Relaxed point defects in BiAlO3 (R3c)

Each is one defect in a periodic cell, named by the atoms that it adds and removes. Nearby atoms may have rearranged, and its site needn't be the most stable one. Unless it was free, the lattice is the bulk crystal's, which may come from another functional.

Ti in place of one Al atom (Al15Bi16O48Ti, charge +1), loosely relaxed in r2SCAN:
80
Lattice="-5.3726 -9.3057 0 -10.7452 0 0 -5.3726 -3.1019 -8.9051" pbc="T T T"
Al -18.794 -10.852 -8.183
Al -13.444 -10.85 -8.184
Al -16.119 -6.216 -8.183
Al -10.745 -6.204 -8.19
O -14.956 -11.449 -7.226
O -9.568 -11.414 -7.249
O -18.552 -9.255 -7.216
O -13.18 -9.258 -7.214
O -14.854 -7.226 -7.219
O -9.493 -7.217 -7.207
O -12.253 -6.792 -7.214
O -6.894 -6.792 -7.224
O -15.847 -4.631 -7.237
O -10.498 -4.618 -7.204
O -12.172 -2.574 -7.217
O -6.833 -2.579 -7.242
Bi -16.114 -9.301 -6.754
Bi -10.735 -9.22 -6.763
Bi -13.357 -4.699 -6.762
Bi -8.131 -4.682 -6.763
Al -13.436 -7.763 -5.948
Al -8.049 -7.753 -5.949
Al -10.75 -3.092 -5.949
Ti -5.372 -3.102 -5.919
O -16.35 -10.798 -4.989
O -10.98 -10.779 -4.964
O -14.698 -8.757 -4.981
O -9.317 -8.759 -4.985
O -17.3 -8.351 -4.984
O -11.918 -8.337 -4.993
O -13.669 -6.152 -4.992
O -8.308 -6.145 -4.998
O -12.002 -4.121 -4.991
O -6.653 -4.121 -4.955
O -14.594 -3.705 -4.958
O -9.241 -3.688 -4.988
Bi -13.486 -10.855 -4.495
Bi -18.775 -10.817 -4.498
Bi -16.098 -6.257 -4.497
Bi -10.746 -6.207 -4.5
Al -16.119 -9.306 -3.723
Al -10.75 -9.289 -3.706
Al -13.416 -4.66 -3.706
Al -8.074 -4.664 -3.706
O -12.263 -9.899 -2.765
O -6.883 -9.895 -2.768
O -15.871 -7.716 -2.758
O -12.166 -5.664 -2.751
O -6.797 -5.671 -2.758
O -9.573 -5.253 -2.759
O -4.197 -5.248 -2.769
O -13.183 -3.056 -2.756
O -7.817 -3.06 -2.759
O -9.491 -1.013 -2.76
O -4.112 -1.011 -2.762
O -10.504 -7.708 -2.749
Bi -13.42 -7.753 -2.284
Bi -8.057 -7.74 -2.283
Bi -10.748 -3.104 -2.284
Bi -5.369 -3.097 -2.275
Al -10.746 -6.202 -1.495
Al -5.37 -6.197 -1.492
Al -8.055 -1.555 -1.491
Al -2.692 -1.549 -1.492
O -13.681 -9.252 -0.543
O -8.311 -9.245 -0.549
O -11.997 -7.219 -0.529
O -6.624 -7.221 -0.536
O -14.6 -6.784 -0.544
O -9.236 -6.781 -0.532
O -10.994 -4.599 -0.537
O -5.611 -4.6 -0.529
O -9.316 -2.571 -0.54
O -3.941 -2.559 -0.52
O -11.919 -2.127 -0.54
O -6.553 -2.137 -0.524
Bi -16.121 -9.307 -0.095
Bi -10.749 -9.293 -0.076
Bi -13.418 -4.665 -0.074
Bi -8.075 -4.666 -0.075

Ti in place of one Al atom (Al15Bi16O48Ti, charge -1), loosely relaxed in r2SCAN:
80
Lattice="-5.3726 -9.3057 0 -10.7452 0 0 -5.3726 -3.1019 -8.9051" pbc="T T T"
Al -13.444 -10.879 -8.203
Al -18.757 -10.803 -8.192
Al -10.753 -6.202 -8.209
Al -16.11 -6.289 -8.144
O -18.492 -9.214 -7.268
O -6.928 -6.836 -7.279
O -14.949 -11.493 -7.246
O -13.213 -9.308 -7.185
O -14.852 -7.35 -7.249
O -9.478 -7.194 -7.245
O -12.268 -6.813 -7.238
O -10.508 -4.627 -7.23
O -12.161 -2.565 -7.225
O -6.872 -2.576 -7.228
O -9.447 -11.149 -7.085
Bi -16.085 -9.347 -6.75
Bi -10.722 -9.265 -6.768
O -15.937 -5.048 -6.798
Bi -13.408 -4.696 -6.805
Bi -8.089 -4.693 -6.741
Ti -5.317 -3.145 -6.145
Al -13.445 -7.779 -5.955
Al -8.025 -7.767 -5.992
Al -10.747 -3.121 -5.962
O -16.334 -10.835 -4.981
O -11.046 -10.718 -5.023
O -14.67 -8.781 -4.951
O -9.302 -8.745 -5.021
O -17.275 -8.365 -5.018
O -11.94 -8.277 -4.957
O -8.27 -6.176 -5.007
O -13.73 -6.137 -5.047
O -12.001 -4.149 -5.019
O -9.254 -3.727 -4.999
O -14.549 -3.644 -4.976
O -6.685 -4.085 -4.917
Bi -18.808 -10.819 -4.578
Bi -16.142 -6.143 -4.633
Bi -13.425 -10.873 -4.517
Bi -10.744 -6.226 -4.531
Al -16.11 -9.282 -3.713
Al -10.758 -9.293 -3.741
Al -8.076 -4.651 -3.705
Al -13.415 -4.638 -3.744
O -12.265 -9.903 -2.772
O -6.898 -9.892 -2.803
O -10.477 -7.721 -2.769
O -12.181 -5.691 -2.804
O -9.591 -5.252 -2.78
O -4.204 -5.19 -2.796
O -4.111 -1.037 -2.819
O -15.887 -7.703 -2.731
O -6.828 -5.626 -2.721
O -13.121 -3.058 -2.75
O -7.881 -3.052 -2.719
O -9.482 -0.987 -2.734
Bi -13.483 -7.749 -2.324
Bi -8.007 -7.73 -2.303
Bi -10.735 -3.07 -2.28
Bi -5.375 -3.097 -2.325
Al -10.752 -6.21 -1.526
Al -5.381 -6.196 -1.534
Al -8.058 -1.552 -1.485
Al -2.677 -1.527 -1.526
O -8.335 -9.23 -0.589
O -12 -7.204 -0.557
O -14.6 -6.754 -0.564
O -10.999 -4.581 -0.58
O -5.593 -4.57 -0.566
O -3.946 -2.53 -0.571
O -13.658 -9.216 -0.542
O -6.694 -7.086 -0.512
O -9.268 -6.786 -0.53
O -11.906 -2.086 -0.497
O -6.558 -2.125 -0.53
O -9.345 -2.468 -0.437
Bi -10.751 -9.303 -0.096
Bi -8.022 -4.774 -0.084
Bi -13.449 -4.637 -0.119
Bi -10.645 -0.101 -0.085

Ti in place of one Al atom (Al15Bi16O48Ti, charge -3), loosely relaxed in r2SCAN:
80
Lattice="-5.3726 -9.3057 0 -10.7452 0 0 -5.3726 -3.1019 -8.9051" pbc="T T T"
Al -13.462 -10.86 -8.203
Al -18.774 -10.817 -8.217
Al -16.074 -6.239 -8.23
Al -10.731 -6.207 -8.174
O -15.673 -4.603 -7.395
O -12.201 -11.824 -7.267
O -14.966 -11.481 -7.258
O -9.567 -11.35 -7.316
O -18.583 -9.223 -7.275
O -17.56 -11.791 -7.178
O -13.242 -9.284 -7.188
O -14.868 -7.247 -7.209
O -9.456 -7.174 -7.214
O -17.558 -6.852 -7.216
O -12.253 -6.85 -7.219
O -10.754 -4.606 -7.212
Bi -10.758 -9.41 -6.769
Bi -7.834 -4.714 -6.787
Bi -13.257 -4.625 -6.788
Bi -16.108 -9.311 -6.683
Al -8.06 -7.764 -5.951
Al -13.461 -7.773 -5.936
Ti -5.482 -3.426 -5.875
Al -10.677 -3.139 -5.941
O -13.7 -6.112 -5.051
O -16.277 -10.879 -4.953
O -10.997 -10.708 -5.026
O -14.723 -8.76 -4.956
O -9.368 -8.723 -5.027
O -17.414 -8.572 -4.985
O -9.187 -3.759 -5.032
O -14.43 -3.608 -4.964
O -11.985 -8.299 -4.926
O -8.223 -6.179 -4.937
O -11.918 -4.138 -4.927
Bi -16.072 -5.996 -4.788
Bi -18.754 -10.796 -4.558
Bi -10.72 -6.255 -4.551
Bi -7.997 -1.688 -4.493
O -6.698 -3.594 -4.374
Al -16.105 -9.265 -3.687
Al -10.763 -9.306 -3.742
Al -13.4 -4.627 -3.726
Al -8.099 -4.649 -3.652
O -10.481 -7.741 -2.763
O -12.217 -5.742 -2.788
O -9.637 -5.287 -2.794
O -4.238 -5.216 -2.836
O -4.099 -1.02 -2.812
O -12.233 -9.997 -2.747
O -6.868 -9.935 -2.739
O -6.859 -5.62 -2.661
O -13.183 -3.076 -2.706
O -9.515 -0.961 -2.68
O -15.896 -7.814 -2.551
O -8.161 -3.078 -2.607
Bi -13.513 -7.772 -2.347
Bi -8.004 -7.708 -2.324
Bi -10.669 -3.059 -2.322
Bi -5.351 -3.089 -2.321
Al -5.381 -6.192 -1.573
Al -10.771 -6.228 -1.518
Al -8.101 -1.571 -1.471
Al -2.674 -1.552 -1.507
O -8.324 -9.213 -0.605
O -11.994 -7.253 -0.556
O -9.241 -6.784 -0.563
O -14.554 -6.722 -0.612
O -11.011 -4.62 -0.574
O -13.674 -9.252 -0.532
O -6.653 -7.138 -0.5
O -5.568 -4.6 -0.532
O -9.35 -2.602 -0.511
O -3.997 -2.477 -0.533
O -6.624 -2.196 -0.52
O -11.946 -2.136 -0.489
Bi -16.075 -9.25 -0.118
Bi -8.003 -4.684 -0.078
Bi -13.438 -4.615 -0.072
Bi -5.351 -0.04 -0.059

Ti in place of one Al atom (Al15Bi16O48Ti, charge -2, atomic moments summing to 0.9 μB), loosely relaxed in r2SCAN:
80
Lattice="-5.3726 -9.3057 0 -10.7452 0 0 -5.3726 -3.1019 -8.9051" pbc="T T T"
Al -13.458 -10.863 -8.202
Al -18.774 -10.823 -8.212
Al -16.073 -6.237 -8.226
Al -10.726 -6.208 -8.17
O -15.688 -4.605 -7.374
O -12.196 -11.832 -7.27
O -9.576 -11.355 -7.315
O -18.579 -9.226 -7.264
O -14.96 -11.48 -7.248
O -13.22 -9.287 -7.19
O -14.864 -7.254 -7.218
O -9.444 -7.168 -7.207
O -17.568 -6.837 -7.229
O -12.253 -6.84 -7.213
O -10.719 -4.606 -7.209
O -12.19 -2.502 -7.183
Bi -10.752 -9.368 -6.767
Bi -7.842 -4.729 -6.761
Bi -13.262 -4.646 -6.793
Bi -16.098 -9.325 -6.706
Al -13.454 -7.775 -5.938
Al -8.054 -7.768 -5.949
Ti -5.481 -3.346 -5.911
Al -10.685 -3.134 -5.939
O -16.305 -10.856 -4.963
O -11.005 -10.698 -5.036
O -14.723 -8.743 -4.965
O -9.345 -8.727 -5.01
O -17.347 -8.464 -4.996
O -8.193 -6.162 -4.951
O -13.728 -6.126 -5.043
O -14.495 -3.652 -4.973
O -9.199 -3.748 -5.009
O -11.969 -8.288 -4.927
O -11.944 -4.134 -4.939
Bi -16.115 -6.076 -4.687
Bi -18.782 -10.841 -4.534
Bi -10.732 -6.246 -4.538
Bi -8.006 -1.685 -4.482
O -6.664 -3.625 -4.411
Al -16.106 -9.281 -3.703
Al -10.762 -9.304 -3.737
Al -13.413 -4.642 -3.737
Al -8.09 -4.645 -3.654
O -6.885 -9.915 -2.762
O -10.482 -7.738 -2.76
O -12.208 -5.732 -2.798
O -9.616 -5.287 -2.787
O -4.245 -5.218 -2.842
O -4.108 -1.031 -2.809
O -12.238 -9.988 -2.747
O -6.83 -5.64 -2.699
O -13.19 -3.071 -2.737
O -9.514 -0.96 -2.687
O -15.894 -7.772 -2.63
O -8.12 -3.078 -2.609
Bi -13.477 -7.772 -2.335
Bi -8.029 -7.731 -2.309
Bi -10.673 -3.067 -2.309
Bi -5.379 -3.079 -2.308
Al -5.379 -6.194 -1.55
Al -10.761 -6.227 -1.513
Al -8.096 -1.571 -1.467
Al -2.679 -1.554 -1.506
O -8.325 -9.225 -0.598
O -11.996 -7.241 -0.554
O -14.567 -6.746 -0.61
O -11.013 -4.618 -0.575
O -13.682 -9.255 -0.532
O -6.645 -7.159 -0.514
O -9.238 -6.781 -0.548
O -5.575 -4.602 -0.526
O -9.349 -2.595 -0.511
O -3.983 -2.489 -0.525
O -6.618 -2.182 -0.504
O -11.944 -2.137 -0.504
Bi -16.077 -9.266 -0.123
Bi -8.018 -4.686 -0.068
Bi -13.439 -4.631 -0.082
Bi -5.361 -0.029 -0.056

Ti in place of one Al atom (Al15Bi16O48Ti, atomic moments summing to 0.9 μB), loosely relaxed in r2SCAN:
80
Lattice="-5.3726 -9.3057 0 -10.7452 0 0 -5.3726 -3.1019 -8.9051" pbc="T T T"
Al -13.447 -10.861 -8.189
Al -18.79 -10.836 -8.197
Al -16.106 -6.234 -8.195
Al -10.744 -6.201 -8.207
O -9.555 -11.365 -7.264
O -15.821 -4.673 -7.254
O -14.962 -11.449 -7.235
O -13.177 -9.277 -7.205
O -18.549 -9.241 -7.23
O -14.846 -7.251 -7.235
O -9.473 -7.186 -7.226
O -12.254 -6.802 -7.242
O -6.877 -6.794 -7.218
O -10.533 -4.61 -7.225
O -12.176 -2.551 -7.214
O -6.857 -2.589 -7.242
Bi -16.115 -9.304 -6.762
Bi -10.746 -9.249 -6.758
Bi -13.362 -4.677 -6.764
Bi -8.095 -4.692 -6.749
Al -13.435 -7.761 -5.96
Al -8.049 -7.758 -5.959
Al -10.745 -3.096 -5.958
Ti -5.36 -3.108 -5.905
O -16.35 -10.801 -4.993
O -11.023 -10.689 -4.989
O -14.691 -8.762 -4.983
O -9.308 -8.752 -4.996
O -17.296 -8.358 -4.988
O -11.926 -8.288 -4.987
O -8.335 -6.18 -4.987
O -13.678 -6.149 -5.021
O -6.708 -4.194 -4.965
O -11.978 -4.121 -4.988
O -14.524 -3.706 -4.974
O -9.249 -3.696 -5
Bi -13.471 -10.859 -4.516
Bi -18.786 -10.816 -4.517
Bi -16.115 -6.24 -4.521
Bi -10.748 -6.209 -4.526
Al -16.114 -9.308 -3.724
Al -10.758 -9.284 -3.728
Al -13.412 -4.652 -3.727
Al -8.072 -4.674 -3.72
O -12.273 -9.891 -2.774
O -6.885 -9.897 -2.775
O -15.871 -7.717 -2.763
O -10.501 -7.714 -2.756
O -12.174 -5.662 -2.763
O -6.797 -5.682 -2.755
O -9.569 -5.244 -2.761
O -4.21 -5.241 -2.8
O -13.179 -3.052 -2.76
O -7.805 -3.06 -2.778
O -9.488 -1.02 -2.764
O -4.112 -1.016 -2.785
Bi -13.424 -7.744 -2.299
Bi -8.06 -7.743 -2.294
Bi -10.746 -3.105 -2.295
Bi -5.367 -3.091 -2.311
Al -10.743 -6.205 -1.511
Al -5.37 -6.201 -1.502
Al -8.055 -1.554 -1.504
Al -2.688 -1.551 -1.501
O -13.679 -9.25 -0.551
O -8.322 -9.245 -0.568
O -14.588 -6.766 -0.569
O -5.605 -4.594 -0.554
O -9.304 -2.589 -0.56
O -11.997 -7.212 -0.537
O -6.625 -7.216 -0.534
O -9.237 -6.788 -0.534
O -10.995 -4.605 -0.546
O -3.951 -2.545 -0.541
O -11.921 -2.14 -0.546
O -6.553 -2.142 -0.549
Bi -10.759 -9.302 -0.08
Bi -8.061 -4.673 -0.086
Bi -13.431 -4.643 -0.082
Bi -16.115 -9.318 -0.043
